Relaxed structures from a DFT study of cyclo[CH2CH2CH2CH2CH2CH2CHCH] adsorbed on Ir(211)

They can include metastable forms and reference structures, such as a clean host or a free molecule. Learned potentials proposed many of the starting structures, and made any amorphous part.

A slab (C8H14Ir72), relaxed in rev-vdW-DF2 with the first 36 atoms held:
94
Lattice="10.5678 0 0 -2.1136 10.3543 0 0 0 27.5" pbc="T T F"
Ir 9.511 0.863 6
Ir 7.397 2.589 6
Ir 5.284 4.314 6
Ir 3.17 6.04 6
Ir 1.057 7.766 6
Ir -1.057 9.492 6
Ir 3.523 0 6.788
Ir 1.409 1.726 6.788
Ir -0.705 3.451 6.788
Ir 7.75 5.177 6.788
Ir 5.636 6.903 6.788
Ir 3.523 8.629 6.788
Ir 5.988 0.863 7.575
Ir 3.875 2.589 7.575
Ir 1.761 4.314 7.575
Ir -0.352 6.04 7.575
Ir 8.102 7.766 7.575
Ir 5.988 9.492 7.575
Ir 0 0 8.363
Ir 8.454 1.726 8.363
Ir 6.341 3.451 8.363
Ir 4.227 5.177 8.363
Ir 2.114 6.903 8.363
Ir 0 8.629 8.363
Ir 2.466 0.863 9.151
Ir 0.352 2.589 9.151
Ir 8.806 4.314 9.151
Ir 6.693 6.04 9.151
Ir 4.579 7.766 9.151
Ir 2.466 9.492 9.151
Ir 7.045 0 9.938
Ir 4.932 1.726 9.938
Ir 2.818 3.451 9.938
Ir 0.705 5.177 9.938
Ir -1.409 6.903 9.938
Ir 7.045 8.629 9.938
Ir 9.496 0.846 10.719
Ir 7.382 2.57 10.714
Ir 5.269 4.293 10.718
Ir 3.152 6.022 10.722
Ir 1.038 7.746 10.716
Ir -1.071 9.472 10.719
Ir 7.73 5.153 11.449
Ir 1.389 1.702 11.456
Ir 9.845 3.428 11.457
Ir 5.617 6.88 11.45
Ir 3.5 8.606 11.454
Ir 1.388 10.333 11.455
Ir 5.986 0.875 12.255
Ir 3.861 2.606 12.277
Ir 1.78 4.307 12.291
Ir -0.328 6.032 12.281
Ir 8.11 7.772 12.254
Ir 5.997 9.496 12.251
Ir 8.445 1.724 13.145
Ir 6.338 3.456 13.148
Ir 4.231 5.181 13.117
Ir 2.122 6.909 13.141
Ir 0.002 8.63 13.147
Ir -2.114 10.352 13.151
Ir 2.456 0.844 13.777
Ir 0.319 2.562 13.764
Ir 8.775 4.298 13.77
Ir 6.678 6.031 13.771
Ir 4.575 7.758 13.772
Ir 2.455 9.473 13.776
Ir 4.895 1.632 14.493
Ir 0.609 5.137 14.514
Ir 9.081 6.837 14.501
Ir 6.985 8.554 14.504
Ir 4.871 10.281 14.497
Ir 2.788 3.401 14.586
H 4.494 5.875 16.129
C 3.51 4.011 16.537
H 0.866 5.033 16.484
H 2.788 6.045 16.499
C 2.259 3.336 16.695
H 0.124 3.393 16.729
H 4.41 3.416 16.751
C 3.695 5.485 16.781
H 2.289 2.286 17.011
C 0.964 4.029 17.043
C 4.072 5.767 18.246
H 5.094 5.395 18.433
H 4.111 6.863 18.376
C 0.749 4.414 18.52
H 1.536 6.431 18.479
H -0.308 4.712 18.621
H 0.872 3.494 19.122
C 1.634 5.523 19.101
H 3.23 4.063 19.289
C 3.123 5.161 19.286
H 1.206 5.79 20.08
H 3.459 5.494 20.28

A slab (C8H14Ir72), relaxed in rev-vdW-DF2 with the first 36 atoms held:
94
Lattice="10.5678 0 0 -2.1136 10.3543 0 0 0 27.5" pbc="T T F"
Ir 9.511 0.863 6
Ir 7.397 2.589 6
Ir 5.284 4.314 6
Ir 3.17 6.04 6
Ir 1.057 7.766 6
Ir -1.057 9.492 6
Ir 3.523 0 6.788
Ir 1.409 1.726 6.788
Ir -0.705 3.451 6.788
Ir 7.75 5.177 6.788
Ir 5.636 6.903 6.788
Ir 3.523 8.629 6.788
Ir 5.988 0.863 7.575
Ir 3.875 2.589 7.575
Ir 1.761 4.314 7.575
Ir -0.352 6.04 7.575
Ir 8.102 7.766 7.575
Ir 5.988 9.492 7.575
Ir 0 0 8.363
Ir 8.454 1.726 8.363
Ir 6.341 3.451 8.363
Ir 4.227 5.177 8.363
Ir 2.114 6.903 8.363
Ir 0 8.629 8.363
Ir 2.466 0.863 9.151
Ir 0.352 2.589 9.151
Ir 8.806 4.314 9.151
Ir 6.693 6.04 9.151
Ir 4.579 7.766 9.151
Ir 2.466 9.492 9.151
Ir 7.045 0 9.938
Ir 4.932 1.726 9.938
Ir 2.818 3.451 9.938
Ir 0.705 5.177 9.938
Ir -1.409 6.903 9.938
Ir 7.045 8.629 9.938
Ir 9.496 0.842 10.719
Ir 7.383 2.569 10.718
Ir 5.266 4.294 10.719
Ir 3.159 6.017 10.719
Ir 1.043 7.749 10.716
Ir -1.077 9.472 10.713
Ir 1.388 1.705 11.456
Ir 9.846 3.427 11.459
Ir 7.731 5.152 11.456
Ir 5.622 6.877 11.454
Ir 3.505 8.603 11.455
Ir 1.389 10.331 11.453
Ir 5.999 0.87 12.254
Ir 3.869 2.605 12.264
Ir 1.745 4.339 12.29
Ir -0.349 6.042 12.255
Ir 8.131 7.751 12.294
Ir 6.003 9.492 12.261
Ir 2.117 6.91 13.12
Ir 0.013 8.635 13.121
Ir -2.11 10.35 13.145
Ir 8.456 1.725 13.153
Ir 6.342 3.451 13.151
Ir 4.226 5.181 13.152
Ir 2.46 0.843 13.777
Ir 0.344 2.551 13.771
Ir 8.785 4.289 13.767
Ir 6.666 6.019 13.774
Ir 4.567 7.757 13.778
Ir 2.464 9.487 13.773
Ir 4.875 1.656 14.501
Ir 2.772 3.358 14.501
Ir 9.088 6.879 14.539
Ir 6.974 8.553 14.503
Ir 4.878 10.281 14.504
Ir 0.674 5.117 14.575
H 0.943 8.256 16.019
C 0.022 6.319 16.265
H -1.129 6.566 16.376
C 0.259 4.942 16.664
H -0.631 4.313 16.791
C 0.872 7.458 16.776
H 1.9 7.095 16.932
H 1.621 3.466 17.338
H 2.34 5.077 17.256
C 1.423 4.534 17.541
H -0.625 8.601 17.834
C 0.301 8.049 18.076
H 1.021 8.799 18.448
H -0.847 6.392 18.885
C 1.173 4.701 19.053
C 0.003 7.031 19.183
H 0.21 4.226 19.314
H 2.142 6.622 19.32
H 1.952 4.122 19.576
C 1.189 6.136 19.599
H -0.352 7.596 20.06
H 1.207 6.061 20.698

A slab (C8H14Ir72), relaxed in rev-vdW-DF2 with the first 36 atoms held:
94
Lattice="10.5678 0 0 -2.1136 10.3543 0 0 0 27.5" pbc="T T F"
Ir 9.511 0.863 6
Ir 7.397 2.589 6
Ir 5.284 4.314 6
Ir 3.17 6.04 6
Ir 1.057 7.766 6
Ir -1.057 9.492 6
Ir 3.523 0 6.788
Ir 1.409 1.726 6.788
Ir -0.705 3.451 6.788
Ir 7.75 5.177 6.788
Ir 5.636 6.903 6.788
Ir 3.523 8.629 6.788
Ir 5.988 0.863 7.575
Ir 3.875 2.589 7.575
Ir 1.761 4.314 7.575
Ir -0.352 6.04 7.575
Ir 8.102 7.766 7.575
Ir 5.988 9.492 7.575
Ir 0 0 8.363
Ir 8.454 1.726 8.363
Ir 6.341 3.451 8.363
Ir 4.227 5.177 8.363
Ir 2.114 6.903 8.363
Ir 0 8.629 8.363
Ir 2.466 0.863 9.151
Ir 0.352 2.589 9.151
Ir 8.806 4.314 9.151
Ir 6.693 6.04 9.151
Ir 4.579 7.766 9.151
Ir 2.466 9.492 9.151
Ir 7.045 0 9.938
Ir 4.932 1.726 9.938
Ir 2.818 3.451 9.938
Ir 0.705 5.177 9.938
Ir -1.409 6.903 9.938
Ir 7.045 8.629 9.938
Ir 9.496 0.844 10.718
Ir 7.38 2.568 10.719
Ir 5.272 4.291 10.72
Ir 3.156 6.023 10.716
Ir 1.037 7.746 10.713
Ir -1.072 9.471 10.719
Ir 1.392 1.701 11.459
Ir 9.845 3.427 11.455
Ir 7.735 5.151 11.454
Ir 5.619 6.877 11.455
Ir 3.502 8.605 11.453
Ir 1.388 10.334 11.455
Ir 5.982 0.879 12.264
Ir 3.858 2.614 12.291
Ir 1.765 4.316 12.256
Ir -0.323 6.025 12.294
Ir 8.116 7.766 12.261
Ir 5.998 9.499 12.254
Ir 4.23 5.185 13.119
Ir 2.126 6.909 13.122
Ir 0.003 8.624 13.144
Ir 0.001 0 13.153
Ir 8.455 1.725 13.151
Ir 6.339 3.455 13.152
Ir 2.458 0.825 13.77
Ir 0.329 2.564 13.765
Ir 8.78 4.293 13.774
Ir 6.681 6.031 13.778
Ir 4.578 7.762 13.773
Ir 2.46 9.471 13.777
Ir 4.885 1.632 14.502
Ir 0.631 5.151 14.539
Ir 9.088 6.827 14.503
Ir 6.992 8.556 14.504
Ir 4.875 10.285 14.501
Ir 2.785 3.388 14.575
H 2.913 6.542 16.041
C 2.133 4.569 16.294
H 0.997 4.843 16.406
C 2.359 3.18 16.651
H 4.079 5.399 16.687
H 1.461 2.555 16.752
C 3.022 5.708 16.754
H 3.837 1.77 17.298
H 4.345 3.454 17.444
C 3.484 2.781 17.573
C 2.711 6.233 18.166
H 1.629 6.452 18.24
H 3.224 7.205 18.262
C 3.027 2.762 19.044
H 1.35 4.139 19.021
H 2.346 1.907 19.193
H 4.208 5.116 19.265
C 3.129 5.345 19.346
C 2.328 4.039 19.525
H 3.912 2.569 19.675
H 3.024 5.952 20.259
H 2.093 3.9 20.593

A slab (C8H14Ir72), relaxed in rev-vdW-DF2 with the first 36 atoms held:
94
Lattice="10.5678 0 0 -2.1136 10.3543 0 0 0 27.5" pbc="T T F"
Ir 9.511 0.863 6
Ir 7.397 2.589 6
Ir 5.284 4.314 6
Ir 3.17 6.04 6
Ir 1.057 7.766 6
Ir -1.057 9.492 6
Ir 3.523 0 6.788
Ir 1.409 1.726 6.788
Ir -0.705 3.451 6.788
Ir 7.75 5.177 6.788
Ir 5.636 6.903 6.788
Ir 3.523 8.629 6.788
Ir 5.988 0.863 7.575
Ir 3.875 2.589 7.575
Ir 1.761 4.314 7.575
Ir -0.352 6.04 7.575
Ir 8.102 7.766 7.575
Ir 5.988 9.492 7.575
Ir 0 0 8.363
Ir 8.454 1.726 8.363
Ir 6.341 3.451 8.363
Ir 4.227 5.177 8.363
Ir 2.114 6.903 8.363
Ir 0 8.629 8.363
Ir 2.466 0.863 9.151
Ir 0.352 2.589 9.151
Ir 8.806 4.314 9.151
Ir 6.693 6.04 9.151
Ir 4.579 7.766 9.151
Ir 2.466 9.492 9.151
Ir 7.045 0 9.938
Ir 4.932 1.726 9.938
Ir 2.818 3.451 9.938
Ir 0.705 5.177 9.938
Ir -1.409 6.903 9.938
Ir 7.045 8.629 9.938
Ir 9.499 0.841 10.719
Ir 7.383 2.569 10.714
Ir 5.265 4.297 10.718
Ir 3.155 6.021 10.719
Ir 1.042 7.748 10.722
Ir -1.073 9.473 10.72
Ir 1.391 1.699 11.457
Ir 9.843 3.424 11.455
Ir 7.725 5.149 11.456
Ir 5.614 6.88 11.456
Ir 3.504 8.601 11.456
Ir 1.386 10.332 11.456
Ir 5.998 0.875 12.255
Ir 3.889 2.595 12.269
Ir 1.766 4.318 12.256
Ir -0.347 6.047 12.254
Ir 8.106 7.77 12.255
Ir 5.992 9.506 12.265
Ir 8.456 1.726 13.127
Ir 6.339 3.45 13.125
Ir 4.226 5.173 13.149
Ir 2.115 6.901 13.149
Ir -0.002 8.63 13.148
Ir 8.453 10.352 13.15
Ir 2.453 0.855 13.786
Ir 0.334 2.573 13.777
Ir 8.799 4.304 13.775
Ir 6.68 6.024 13.776
Ir 4.573 7.749 13.784
Ir 2.446 9.466 13.773
Ir 4.876 1.625 14.543
Ir 2.74 3.392 14.502
Ir 0.642 5.102 14.502
Ir 9.096 6.827 14.502
Ir 7.003 8.544 14.5
Ir 4.845 10.287 14.533
H 6.742 3.806 16.105
H 7.97 1.655 16.188
C 7.074 1.037 16.35
C 5.84 1.877 16.421
H 5.071 3.881 16.671
C 6.024 3.341 16.806
H 5.054 1.389 17.034
H 4.428 9.532 17.339
H 6.159 9.91 17.365
C 7.267 0.003 17.459
H 8.521 3.001 17.591
C 6.536 3.579 18.244
H 6.524 4.672 18.39
C 7.954 3.05 18.535
C 7.082 0.587 18.875
H 6.04 0.929 18.985
H 5.814 3.172 18.974
H 8.491 3.793 19.146
H 9.079 1.335 19.23
C 8.04 1.707 19.288
H 5.083 10.108 19.589
H 7.853 1.906 20.358

A slab (C8H14Ir72), relaxed in rev-vdW-DF2 with the first 36 atoms held:
94
Lattice="10.5678 0 0 -2.1136 10.3543 0 0 0 27.5" pbc="T T F"
Ir 9.511 0.863 6
Ir 7.397 2.589 6
Ir 5.284 4.314 6
Ir 3.17 6.04 6
Ir 1.057 7.766 6
Ir -1.057 9.492 6
Ir 3.523 0 6.788
Ir 1.409 1.726 6.788
Ir -0.705 3.451 6.788
Ir 7.75 5.177 6.788
Ir 5.636 6.903 6.788
Ir 3.523 8.629 6.788
Ir 5.988 0.863 7.575
Ir 3.875 2.589 7.575
Ir 1.761 4.314 7.575
Ir -0.352 6.04 7.575
Ir 8.102 7.766 7.575
Ir 5.988 9.492 7.575
Ir 0 0 8.363
Ir 8.454 1.726 8.363
Ir 6.341 3.451 8.363
Ir 4.227 5.177 8.363
Ir 2.114 6.903 8.363
Ir 0 8.629 8.363
Ir 2.466 0.863 9.151
Ir 0.352 2.589 9.151
Ir 8.806 4.314 9.151
Ir 6.693 6.04 9.151
Ir 4.579 7.766 9.151
Ir 2.466 9.492 9.151
Ir 7.045 0 9.938
Ir 4.932 1.726 9.938
Ir 2.818 3.451 9.938
Ir 0.705 5.177 9.938
Ir -1.409 6.903 9.938
Ir 7.045 8.629 9.938
Ir 9.497 0.845 10.719
Ir 7.382 2.57 10.717
Ir 5.271 4.293 10.722
Ir 3.154 6.019 10.719
Ir 1.038 7.745 10.713
Ir -1.071 9.472 10.718
Ir 1.392 1.701 11.458
Ir 9.846 3.427 11.454
Ir 7.733 5.151 11.453
Ir 5.619 6.878 11.453
Ir 3.504 8.604 11.453
Ir 1.388 10.331 11.454
Ir 5.986 0.878 12.259
Ir 3.863 2.609 12.283
Ir 1.774 4.306 12.282
Ir -0.33 6.028 12.276
Ir 8.111 7.771 12.256
Ir 5.999 9.498 12.251
Ir 4.231 5.184 13.128
Ir 2.125 6.91 13.122
Ir 0.001 8.619 13.145
Ir 0 0.001 13.154
Ir 8.455 1.724 13.151
Ir 6.343 3.456 13.152
Ir 2.462 0.821 13.769
Ir 0.332 2.568 13.767
Ir 8.785 4.297 13.774
Ir 6.679 6.032 13.776
Ir 4.576 7.756 13.774
Ir 2.459 9.467 13.775
Ir 4.9 1.622 14.493
Ir 0.633 5.154 14.519
Ir 9.084 6.835 14.499
Ir 6.987 8.556 14.503
Ir 4.875 10.279 14.498
Ir 2.777 3.39 14.579
H 2.286 6.276 16.262
H 0.909 5.055 16.442
C 2.971 4.274 16.538
H 4.014 4.603 16.639
C 2.701 2.877 16.695
H 1.207 1.335 16.77
C 1.969 5.367 16.8
H 3.57 2.25 16.942
H 0.555 2.961 16.9
C 1.398 2.325 17.217
C 1.704 5.757 18.271
H 1.108 6.684 18.251
H 0.04 4.434 18.681
H 2.679 6.02 18.72
C 1.42 2.192 18.75
H 2.111 1.379 19.032
H 0.415 1.873 19.077
C 0.996 4.723 19.154
H 2.891 3.676 19.326
C 1.822 3.466 19.502
H 0.718 5.24 20.086
H 1.734 3.26 20.58
